Relaxed structures: amorphous Si58Na29Mg13 oxide

A learned potential made each cell by melting and quenching, and DFT then relaxed it at 0 K.

A cell of the glass, with its volume free (Mg5Na12O59Si24), relaxed in r2SCAN+rVV10:
100
Lattice="11.3893 0 0 0 11.3893 0 0 0 11.3893" pbc="T T T"
O 7.6 3.123 0.031
O 10.371 1.34 0.067
O 11.211 6.239 0.389
Na 6.092 0.567 0.515
O 6.13 9.558 0.451
Si 4.592 9.411 0.685
O 1.71 2.914 0.823
O 5.979 4.739 1.226
O 3.938 10.85 1.218
O 8.36 0.548 1.467
Si 9.961 0.885 1.543
Si 7.331 3.792 1.468
Si 4.435 4.411 1.476
Si 0.174 9.83 1.546
Si 3.086 6.993 1.619
Si 0.061 6.863 1.789
O 4.046 8.294 1.772
O 8.566 4.816 1.91
O 10.881 8.406 1.887
Na 7.622 9.656 2.101
O 3.802 5.694 2.229
O 1.67 9.906 2.194
O 10.662 10.968 2.23
Si 2.35 2.614 2.297
O 3.926 3.075 2.257
O 1.63 7.053 2.303
O 2.285 1.023 2.536
Si 2.898 10.921 2.487
O 10.312 2.085 2.581
O 6.958 2.838 2.686
O 10.8 5.953 2.98
Mg 7.508 1.11 3.17
Si 9.383 5.191 3.245
O 6.25 11.069 3.329
O 1.535 3.429 3.424
O 3.669 10.551 3.87
Si 9.956 2.328 4.14
O 9.671 3.942 4.244
O 8.546 6.236 4.16
Si 5.156 10.964 4.474
O 8.707 1.492 4.644
Si 1.28 3.054 5.009
Na 1.023 6.49 4.98
O 11.287 2.13 5.088
O 4.941 1 5.247
O 2.487 1.997 5.345
Na 6.954 2.781 5.566
O 5.649 9.896 5.619
Si 8.918 6.746 5.651
O 4.723 3.535 5.815
O 10.212 7.644 5.843
Si 3.998 2.133 5.949
O 1.105 4.296 5.976
O 7.498 7.384 6.141
O 3.59 6.649 6.4
O 9.099 5.438 6.71
Na 10.364 3.529 6.83
Mg 4.684 5.114 6.913
O 1.562 8.318 6.937
Na 1.828 10.758 6.897
Si 5.456 9.754 7.215
Si 3.054 7.858 7.283
O 3.889 9.313 7.409
O 3.701 1.651 7.516
Mg 11.113 8.123 7.519
O 7.102 2.15 7.721
Si 7.027 7.203 7.682
Na 1.79 5.197 7.921
O 6.112 5.941 7.996
O 6.382 8.672 8.012
O 5.72 11.133 7.993
Si 9.47 5.853 8.277
O 10.99 6.381 8.444
O 4.14 4.082 8.548
O 8.395 7.086 8.614
Si 6.545 1.025 8.677
O 3.241 7.234 8.845
Si 4.038 2.527 8.857
O 10.563 9.446 8.88
Na 7.213 3.94 9.203
O 9.418 4.567 9.228
O 1.448 10.877 9.151
Na 3.656 11.081 9.361
Na 8.331 9.61 9.467
O 5.28 1.712 9.577
O 7.55 0.41 9.777
Si 0.463 9.781 9.77
Na 4.779 5.768 9.909
O 2.841 2.249 9.965
O 1.353 4.388 9.987
O 1.241 8.344 10.027
Mg 11.073 5.273 10.214
Si 2.751 7.924 10.226
Na 0.971 1.069 10.681
O 3.755 9.144 10.653
Mg 8.564 1.578 10.898
Si 2.372 3.566 10.858
O 3.761 4.284 11.366
O 2.94 6.807 11.384
O 0.176 10.187 11.357

A cell of the glass, with its volume free (Mg6Na12O60Si24), relaxed in r2SCAN+rVV10:
102
Lattice="11.2045 0 0 0 11.2045 0 0 0 11.2045" pbc="T T T"
O 0.726 3.83 0.102
O 2.022 6.143 0.35
O 9.948 1.969 0.462
Si 0.621 5.364 0.6
Na 7.631 1.331 0.652
O 2.784 9.287 0.724
O 0.16 9.586 0.651
O 6.061 2.842 0.806
Mg 10.47 0.098 0.88
O 8.691 10.58 0.928
O 6.104 7.067 0.976
Si 8.438 9.079 1.466
O 0.043 5.258 2.105
O 6.957 9.25 2.172
Si 6.12 3.139 2.34
Si 2.998 8.887 2.304
Si 6.002 7.953 2.371
O 9.334 8.324 2.513
O 2.313 7.4 2.559
O 4.573 8.652 2.573
O 10.829 0.148 2.779
Na 0.197 8.951 2.85
O 7.563 3.945 2.952
O 4.908 3.828 3.12
O 0.565 2.707 3.206
O 6.709 1.748 3.264
O 2.371 9.938 3.317
Si 0.317 4.333 3.428
Na 8.85 6.162 3.556
O 6.454 6.986 3.559
Si 10.857 1.437 3.676
Na 8.619 10.602 3.709
O 9.285 1.862 3.941
O 1.794 4.933 3.852
Si 2.279 6.514 3.922
Si 7.894 2.691 3.975
Mg 5.401 5.447 4
O 10.296 4.481 4.401
Na 5.589 0.109 4.583
O 3.737 6.405 4.593
Na 3.326 3.343 4.741
O 1.07 7.304 4.715
Mg 2.048 10.71 5.031
O 0.282 0.875 5.144
O 7.263 10.016 5.427
O 7.579 3.063 5.514
Na 6.37 7.91 5.588
O 3.498 0.466 5.828
O 5.753 4.972 5.885
O 5.076 2.432 6.055
Mg 9.975 4.034 6.262
Si 1.143 7.852 6.257
O 1.65 9.343 6.325
Si 6.255 3.518 6.433
O 8.885 5.653 6.4
O 9.618 10.645 6.423
Mg 4.087 5.957 6.48
Si 10.594 0.749 6.557
Si 8.253 9.76 6.633
O 8.492 8.149 6.77
O 9.889 2.122 6.902
Si 4.37 1.239 6.953
O 2.998 4.411 7.012
O 2.176 6.792 6.966
O 10.929 7.554 6.963
O 0.36 4.588 7.209
Si 9.477 6.9 7.174
O 5.679 0.285 7.344
O 5.087 7.339 7.388
Si 1.741 5.272 7.537
O 0.568 0.378 7.65
Na 1.742 2.605 7.898
Na 6.994 5.755 7.874
O 6.635 3.507 7.978
Na 2.78 10.356 8.051
O 7.641 10.017 8.16
O 3.636 1.544 8.319
Na 8.36 2.234 8.604
Si 6.19 10.695 8.642
O 9.295 6.497 8.768
Si 5.058 7.845 8.893
O 5.095 9.493 8.979
O 1.836 5.589 9.139
Si 0.282 0.382 9.264
O 6.442 7.264 9.547
O 0.391 1.979 9.614
O 10.063 11.057 9.697
O 9.73 3.945 9.842
O 3.88 7.194 9.798
O 6.749 0.284 9.916
Na 5.22 2.526 9.873
O 1.513 8.189 9.912
O 1.529 10.772 9.959
Si 9.472 5.557 10.071
Si 2.332 6.793 10.085
Mg 8.409 10.236 10.135
Si 10.757 2.906 10.678
O 8.054 5.715 10.879
O 10.675 6.141 10.962
Si 7.163 7.062 10.971
Si 1.453 9.442 10.976
O 8.152 8.37 11.153

A cell of the glass, with its volume free (Mg5Na12O59Si24), relaxed in r2SCAN+rVV10:
100
Lattice="10.9534 0 0 0 10.9534 0 0 0 10.9534" pbc="T T T"
O 4.366 3.767 0.007
O 9.804 10.053 0.001
O 4.454 6.333 0.128
Mg 8.597 8.33 0.142
O 5.413 9.301 0.474
O 0.244 4.856 0.628
O 5.579 1.656 0.845
O 10.75 2.235 0.803
O 2.307 0.82 0.998
Si 10.063 3.663 0.982
O 8.192 0.962 1.073
O 8.212 6.665 1.093
Mg 4.294 7.781 1.422
Na 1.106 9.47 1.352
Si 9.112 10.571 1.419
O 8.063 9.396 1.752
Si 6.853 1.419 1.851
Mg 0.853 1.234 2.26
O 2.52 6.992 2.265
Mg 6.147 9.535 2.299
O 9.478 4.032 2.439
Na 1.754 4.613 2.397
O 10.317 10.883 2.412
O 7.091 2.9 2.47
Na 5.186 4.244 2.469
Si 7.489 6.776 2.511
Na 3.94 1.086 2.606
O 6.028 7.482 2.58
O 4.14 9.311 2.769
O 6.329 0.425 2.982
O 7.226 5.276 3.167
Si 8.104 3.888 3.307
O 1.078 2.769 3.433
O 0.177 7.786 3.404
O 1.933 10.716 3.452
Si 1.735 7.248 3.625
O 8.425 7.476 3.671
Si 3.092 9.741 3.905
O 4.382 2.904 4.143
Si 9.832 7.533 4.391
O 1.633 5.857 4.5
Na 10.869 10.419 4.454
Na 4.823 7.433 4.562
O 2.495 8.335 4.58
Na 6.469 1.9 4.825
O 8.214 3.448 4.812
Si 0.841 2.492 4.988
O 10.082 6.098 5.129
O 4.043 10.344 5.085
O 10.816 1.348 5.483
O 9.825 8.766 5.461
Si 3.74 2.717 5.585
O 2.272 2.058 5.688
Si 0.544 5.485 5.679
O 0.411 3.901 5.814
Na 7.744 5.466 5.928
O 5.315 6.212 6.297
O 4.622 1.568 6.441
Na 9.31 2.46 6.471
O 3.613 4.088 6.481
Si 4.462 10.913 6.51
O 5.952 10.299 6.807
O 6.086 3.813 6.984
Si 9.227 8.609 7.015
Si 4.858 4.929 7.089
O 0.893 6.28 7.052
O 8.323 7.336 7.074
Na 1.161 0.803 7.311
O 7.317 1.482 7.404
O 8.504 10.047 7.404
Na 6.271 7.671 7.606
O 3.354 10.417 7.602
Si 7.154 10.841 7.796
O 10.627 8.564 7.896
Si 6.907 2.934 8.042
O 8.228 3.9 8.241
Si 0.796 7.438 8.191
O 2.264 8.111 8.291
O 4.659 5.194 8.704
Si 3.286 9.262 8.773
O 9.617 1.885 8.912
O 4.788 8.687 8.937
O 10.813 4.282 9.036
Si 9.442 3.413 9.258
O 6.605 10.606 9.305
O 6.164 2.696 9.436
O 1.272 0.869 9.463
O 0.421 6.761 9.638
O 3.864 1.379 9.822
O 7.195 8.104 9.766
O 2.317 5 9.936
Si 6.017 9.175 9.969
Si 0.727 5.209 10.056
Si 3.919 5.162 10.167
O 2.812 9.895 10.181
Mg 10.495 0.861 10.253
Na 6.969 5.846 10.345
Si 2.522 0.586 10.394
Si 4.976 2.33 10.471
O 8.912 3.835 10.758

A cell of the glass, with its volume free (Mg5Na12O59Si24), relaxed in r2SCAN+rVV10:
100
Lattice="11.4814 0 0 0 11.4814 0 0 0 11.4814" pbc="T T T"
O 11.123 5.9 0.08
Na 10.941 3.572 0.218
O 4.3 6.068 0.209
Na 7.034 10.568 0.278
O 1.382 2.419 1.013
Si 2.986 2.511 0.963
O 7.289 6.878 1.017
Mg 0.24 0.797 1.085
O 3.84 1.31 1.576
O 10.184 1.938 1.629
O 3.541 3.927 1.558
Si 4.124 5.415 1.68
Mg 11.244 6.909 1.666
O 8.061 9.14 1.842
O 0.732 8.495 1.901
O 10.389 10.438 2.121
O 8.143 0.189 2.177
O 1.379 11.114 2.236
Si 8.003 7.556 2.296
Si 9 1.539 2.602
O 5.462 5.381 2.576
O 3.045 6.284 2.553
Si 0.402 9.874 2.58
O 9.488 7.025 2.662
Si 8.872 10.253 2.741
Na 5.688 1.788 2.895
O 7.892 2.725 2.911
Mg 2.987 0.444 3.089
Na 0.219 3.165 3.104
O 0.49 5.708 3.082
O 6.991 7.32 3.572
Si 1.961 5.897 3.693
O 2.185 2.019 3.921
Si 6.085 5.971 3.982
O 4.751 0.156 4.099
O 9.638 1.119 4.064
O 9.755 4.232 4.075
Mg 10.322 6.025 4.136
Si 8.266 3.704 4.225
O 0.295 9.755 4.241
O 8.756 9.841 4.242
O 7.164 4.839 4.427
Na 4.032 8.192 4.42
O 2.308 4.584 4.594
O 1.993 7.186 4.721
O 2.813 10.259 4.835
Si 2.514 3.039 5.074
O 5.056 6.365 5.099
Na 7.093 9.084 5.422
Si 1.315 10.157 5.421
Si 4.312 10.854 5.421
O 8.154 2.692 5.504
Si 9.194 1.464 5.589
O 4.02 2.967 5.741
O 11.012 6.863 5.802
Na 10 9.109 5.838
O 5.079 9.605 6.013
O 0.928 0.053 6.124
Si 1.09 7.329 6.078
O 8.508 0.278 6.428
O 10.545 1.821 6.359
O 1.523 2.714 6.355
O 1.125 8.929 6.499
O 3.891 0.43 6.63
Si 0.562 1.49 6.774
Si 4.398 1.929 6.931
Na 3.934 5.902 7.014
O 5.985 1.989 7.214
O 1.615 6.367 7.238
Mg 11.24 5.646 7.484
O 8.23 9.469 7.621
O 10.399 4.021 7.782
Si 8.465 11.015 7.871
O 3.672 2.362 8.333
O 0.626 1.225 8.379
Na 5.812 8.783 8.428
O 8.024 2.977 8.517
Si 6.845 1.902 8.587
O 9.907 11.205 8.688
O 7.373 0.367 8.795
Si 9.502 3.489 8.956
O 10.914 6.717 9.049
O 4.109 7.119 9.178
Na 9.688 8.789 9.234
Si 10.905 0.805 9.44
Na 1.823 7.065 9.413
O 4.529 4.571 9.5
Si 4.38 2.989 9.67
Na 2.29 0.779 9.842
O 5.828 2.241 9.824
O 10.126 2.194 9.78
O 9.398 4.635 10.115
Si 4.835 6.076 10.125
O 6.46 6.204 10.137
Si 10.132 6.1 10.322
O 6.859 8.799 10.519
O 8.931 7.183 10.569
O 0.157 0.204 10.708
O 3.362 2.552 10.819
Si 7.334 7.346 10.927

A cell of the glass, with its volume free (Mg6Na12O60Si24), relaxed in r2SCAN+rVV10:
102
Lattice="11.2752 0 0 0 11.2752 0 0 0 11.2752" pbc="T T T"
Si 1.049 6.815 0.044
O 0.781 9.985 0.192
Si 5.999 0.647 0.519
O 1.052 5.257 0.548
Si 5.32 5.626 0.538
O 9.7 5.012 0.611
O 8.323 7.414 0.621
O 11.203 2.797 0.696
O 4.317 4.361 0.901
Si 11.104 4.364 1.146
O 4.593 0.911 1.179
O 1.447 7.741 1.341
Mg 8.856 9.213 1.266
Na 7.555 3.658 1.504
O 7.224 0.377 1.569
Si 0.664 9.206 1.596
O 5.791 5.771 2.122
O 10.513 8.863 2.185
Si 4.726 4.498 2.57
O 1.54 10.133 2.646
O 7.427 9.322 2.732
O 11.151 4.449 2.765
Na 7.607 6.941 2.774
O 5.602 3.215 2.993
Si 7.217 10.895 3.049
Mg 4.699 1.443 3.074
O 8.478 4.915 3.142
Na 2.438 6.898 3.244
O 3.526 5.054 3.394
O 5.864 0.032 3.804
Si 9.871 4.65 3.832
O 8.548 0.183 3.87
O 3.174 1.932 4.118
Na 1.879 3.959 4.115
Na 5.292 9.167 4.216
Si 1.185 10.108 4.216
O 9.69 3.121 4.518
Na 7.282 3.474 4.458
O 10.896 10.323 4.508
O 1.698 8.629 4.658
O 10.371 5.668 4.963
O 0.778 2.194 5.099
Si 9.483 10.907 5.07
Na 10.468 7.949 5.198
O 1.97 11.115 5.19
Si 2.242 1.438 5.273
O 3.051 6.803 5.586
Si 10.549 2.385 5.66
O 9.88 0.943 6.029
O 5.457 5.771 5.973
O 8.885 9.77 6
O 3.353 4.149 6.238
Si 2.209 8.09 6.155
O 5.689 8.827 6.327
O 7.674 4.348 6.489
Si 3.888 5.696 6.493
O 7.995 6.858 6.599
Mg 9.486 5.367 6.665
O 2.652 1.698 6.829
Si 6.856 5.705 6.797
O 0.865 7.902 6.949
Mg 7.524 8.726 6.866
O 3.162 9.243 6.856
O 10.567 3.367 6.954
Na 6.16 2.664 7.442
Si 3.057 3.16 7.544
Si 4.713 9.335 7.49
Na 1.716 10.745 7.942
O 5.182 10.917 7.923
O 3.618 6.043 7.991
O 10.922 5.611 8.097
Na 9.347 10.78 8.097
O 1.66 3.696 8.207
Si 0.109 4.084 8.222
O 6.414 5.71 8.401
O 4.24 2.936 8.553
O 7.434 9.634 8.601
Mg 0.298 7.564 8.738
O 7.342 0.991 8.798
O 4.718 8.626 8.908
O 11.177 9.622 8.998
Si 6.452 10.834 8.967
O 7.643 3.52 9.168
O 10.767 3.343 9.517
Mg 3.723 7.127 9.505
Si 7.309 5.065 9.559
O 8.641 5.97 9.713
Si 7.641 2.113 9.952
O 1.844 7.152 9.994
O 11.213 0.757 10.082
Na 6.47 8.321 10.4
Si 10.888 10.383 10.398
Si 10.599 2.162 10.588
O 6.043 10.818 10.567
O 8.997 1.963 10.796
Na 3.992 2.629 10.773
O 10.766 7.127 10.788
O 6.441 2.071 11.036
O 6.605 4.987 11.008
O 9.424 10.233 10.992
Si 9.31 6.432 11.137
O 4.766 6.899 11.104

A cell of the glass, with its volume free (Mg5Na12O59Si24), relaxed in r2SCAN+rVV10:
100
Lattice="11.1018 0 0 0 11.1018 0 0 0 11.1018" pbc="T T T"
O 0.964 1.996 0.02
Si 8.825 4.446 0.016
O 9.47 8.117 0.244
Na 4.487 5.905 0.381
Mg 1.764 0.257 0.52
O 2.09 4.846 0.495
O 7.796 3.346 0.596
Si 5.024 0.923 0.684
O 2.152 9.321 0.678
O 6.482 8.406 0.792
O 9.464 0.089 0.987
O 5.492 2.417 1.074
O 8.974 5.669 1.07
O 0.34 6.768 1.082
O 3.551 0.78 1.296
Si 9.88 7.035 1.384
O 6.045 10.966 1.422
Mg 1.283 3.262 1.491
Si 1.674 5.993 1.515
Si 6.519 3.531 1.651
O 6.016 5.015 1.698
O 2.871 7.074 1.777
Si 5.851 9.402 1.848
Si 2.808 8.67 2.039
O 4.286 9.235 2.181
O 0.92 0.339 2.336
Mg 10.241 1.26 2.263
Na 7.133 6.81 2.303
Na 8.858 9.672 2.61
O 2.835 3.235 2.693
O 10.932 3.007 2.944
O 9.486 7.415 2.863
O 1.392 5.361 3.015
O 7.111 3.035 3.106
Mg 3.654 1.553 3.202
O 6.575 9.017 3.306
O 1.869 9.113 3.272
Na 8.846 4.692 3.419
O 9.233 0.498 3.672
Si 1.427 10.683 3.668
Si 2.469 4.334 3.79
O 2.668 0.313 4.378
O 3.611 5.284 4.388
O 4.853 2.43 4.483
O 4.515 7.753 4.473
Si 6.374 2.885 4.583
Si 0.004 3.27 4.577
Na 0.16 6.648 4.735
Si 5.98 8.413 4.713
O 0.209 10.421 4.752
Si 10.088 0.411 4.987
O 1.602 3.605 4.959
O 10.219 4.477 5.121
O 6.93 7.112 5.124
O 6.655 4.417 5.211
O 7.218 1.793 5.414
O 10.857 1.839 5.352
Si 3.755 6.583 5.357
O 5.877 9.619 5.769
Si 6.487 5.793 6.034
O 2.491 7.148 6.106
Na 3.288 1.794 6.205
Na 2.262 9.506 6.151
O 9.155 0.147 6.292
O 4.93 6.079 6.445
Si 7.927 1.18 6.741
Si 5.801 10.098 7.34
Na 9.635 4.13 7.368
O 7.417 5.723 7.369
O 6.89 0.184 7.547
Na 10.877 1.25 7.607
O 0.751 10.317 7.581
O 4.36 10.872 7.643
O 8.423 2.317 7.704
Na 3.939 7.181 8.219
O 5.844 8.831 8.268
O 3.334 1.986 8.564
O 0.299 3.172 8.715
O 10.339 8.322 8.774
Si 0.474 9.414 8.818
Si 3.935 0.614 9.005
Si 7.29 5.997 8.975
O 1.761 8.47 9.244
O 7.914 7.488 9.342
Na 2.365 3.712 9.479
Na 7.368 1.674 9.575
O 8.348 4.931 9.64
O 5.824 6.096 9.562
O 9.806 1.374 9.845
Si 9.105 8.46 9.807
O 8.668 10.04 9.821
O 2.941 10.698 9.88
Mg 5.977 8.117 10.039
O 5.174 0.751 10.145
Si 10.931 2.572 10.087
O 0.144 10.334 10.21
Si 2.831 9.096 10.282
O 4.071 8.148 10.362
Si 9.775 11.01 10.57
O 10.262 3.731 11.056
